Relaxed structures: Fm-3m Li2Se(110) on F-43m CdS(110)

1 cell of Li2Se(110) on 1 of CdS(110), with [1-10] along [1-10]; the film is strained by −1.5% and −1.5% in the plane and +0.7% along its normal. The learned potential PET-MAD placed the film on the substrate, for up to three pairs of terminations. DFT then relaxed up to 6 Å on each side of the interface, with the rest of the substrate held and the rest of the film rigid, and the same atoms of each slab alone.

The interface (11 Cd, 18 Li, 11 S and 9 Se atoms), relaxed in r2SCAN+rVV10:
49
Lattice="4.1451 0 0 0 5.862 0 0 0 53.76" pbc="T T F"
S 2.08 1.59 6.975
Cd 0.007 0.443 7.623
Cd 2.078 2.965 9.072
S 0.005 4.418 9.241
S 2.076 1.511 11.212
Cd 0.003 0.048 11.306
Cd 2.072 2.931 13.317
S 0 4.396 13.317
Cd 0 0 15.389
S 2.072 1.466 15.389
Cd 2.072 2.931 17.462
S 0 4.396 17.462
Cd 0 0 19.534
S 2.072 1.466 19.534
Cd 2.072 2.931 21.607
S 0 4.396 21.607
Cd 4.143 0.025 23.646
S 2.071 1.478 23.681
S 4.139 4.389 25.683
Cd 2.067 2.939 25.766
Cd 4.134 0.089 27.644
S 2.061 1.538 27.868
Li 2.059 3.092 29.736
Se 4.132 4.587 29.942
Li 2.06 0.193 29.986
Li 4.131 0.225 32.036
Se 2.058 1.704 32.005
Li 4.13 3.15 32.039
Li 2.057 0.24 34.136
Li 2.057 3.15 34.139
Se 4.13 4.625 34.137
Li 4.13 0.224 36.258
Se 2.057 1.693 36.258
Li 4.129 3.163 36.258
Li 2.056 0.232 38.378
Li 2.057 3.155 38.378
Se 4.129 4.624 38.378
Li 4.13 0.224 40.498
Se 2.057 1.693 40.498
Li 4.129 3.163 40.498
Li 2.059 0.232 42.605
Li 2.058 3.157 42.606
Se 4.13 4.624 42.588
Li 4.132 0.196 44.717
Li 4.127 3.19 44.718
Se 2.059 1.693 44.752
Li 2.059 0.082 46.717
Li 2.06 3.302 46.722
Se 4.132 4.623 46.828

The strained slab of Fm-3m Li2Se(110) alone (18 Li and 9 Se atoms), relaxed in r2SCAN+rVV10:
27
Lattice="4.1451 0 0 0 5.862 0 0 0 30.24" pbc="T T F"
Se 4.127 4.623 6.673
Li 2.054 0.083 6.795
Li 2.055 3.296 6.778
Se 2.052 1.694 8.749
Li 4.129 0.199 8.778
Li 4.122 3.192 8.778
Li 2.055 0.233 10.894
Li 2.06 3.151 10.892
Se 4.126 4.624 10.908
Li 4.127 0.223 12.998
Se 2.054 1.693 12.997
Li 4.126 3.162 12.997
Li 2.054 0.231 15.117
Li 2.055 3.154 15.118
Se 4.127 4.624 15.117
Li 4.127 0.223 17.238
Se 2.054 1.693 17.237
Li 4.126 3.162 17.237
Li 2.056 0.231 19.344
Li 2.055 3.156 19.346
Se 4.128 4.624 19.327
Li 4.129 0.196 21.456
Se 2.057 1.693 21.491
Li 4.125 3.189 21.457
Li 2.056 0.081 23.456
Li 2.058 3.301 23.461
Se 4.13 4.623 23.567
